Crystal record: RbSr2AsI2 (P-6m2)

The formula and the starting structure were drawn at random, so another structure may well be more stable.

We optimised the atoms and lattice with plane-wave PBEsol in VASP, keeping the symmetry. We then ran G0W0@PBE (ABINIT) and r2SCAN (GPAW) on the result. For comparison we relaxed it with the machine-learned potential PET-OMAD-S.

Computing times, on virtual CPUs of a shared server
Method | k-points | One run
PBEsol (VASP) | 7×7×2 | not given
r2SCAN (GPAW) | 7×7×2 | 80 s on 4 CPUs
HSE06@PBE (GPAW) | 4×4×1 | 46 s on 2 CPUs
G0W0@PBE (ABINIT) | 3×3×1 | not given
PET-OMAD-S | n/a | under 1 s on 1 CPU
One run is the wall time to compute the 6-atom cell from scratch, at fixed geometry with those k-points, plus any analysis of its bands, orbitals and charges, which differs between methods.

The G0W0@PBE gap is rough, as its k-mesh is coarse. Spin-orbit coupling is left out of the properties listed below, though the crystal holds I. The formation energy's elemental references include the I2 molecule.

Hexagonal, P-6m2 (No. 187), with a = 4.518 Å, c = 12.951 Å
As 1e (2/3, 1/3, 0)
Rb 1b (0, 0, 1/2)
Sr 2g (0, 0, 0.1307)
I 2h (1/3, 2/3, 0.3117)

Rb has 6 I at 3.57 Å.

At 0 K, PBEsol finds no imaginary vibration at the zone centre.

Band gap (eV): PBEsol gives 0.82, G0W0@PBE gives 1.58, r2SCAN gives 1.18
Formation energy (eV/atom): PBEsol gives −1.459, PET-OMAD-S gives −1.440
Volume per atom (Å³): PBEsol gives 38.16, PET-OMAD-S gives 37.95
Bulk modulus (GPa): PBEsol gives 23, PET-OMAD-S gives 21
Harmonic-mean electron mass (m_e): PBEsol gives 0.220
Harmonic-mean hole mass (m_e): PBEsol gives 0.76
Shear modulus (GPa): PBEsol gives 13, PET-OMAD-S gives 12
Highest TO phonon at Γ (cm⁻¹): PBEsol gives 169, PET-OMAD-S gives 181

In PBEsol the gap is direct; the valence edge is mainly As p and Sr d. Local-orbital PBE in the program CP2K disagrees on the volume per atom, giving 40.86 Å³.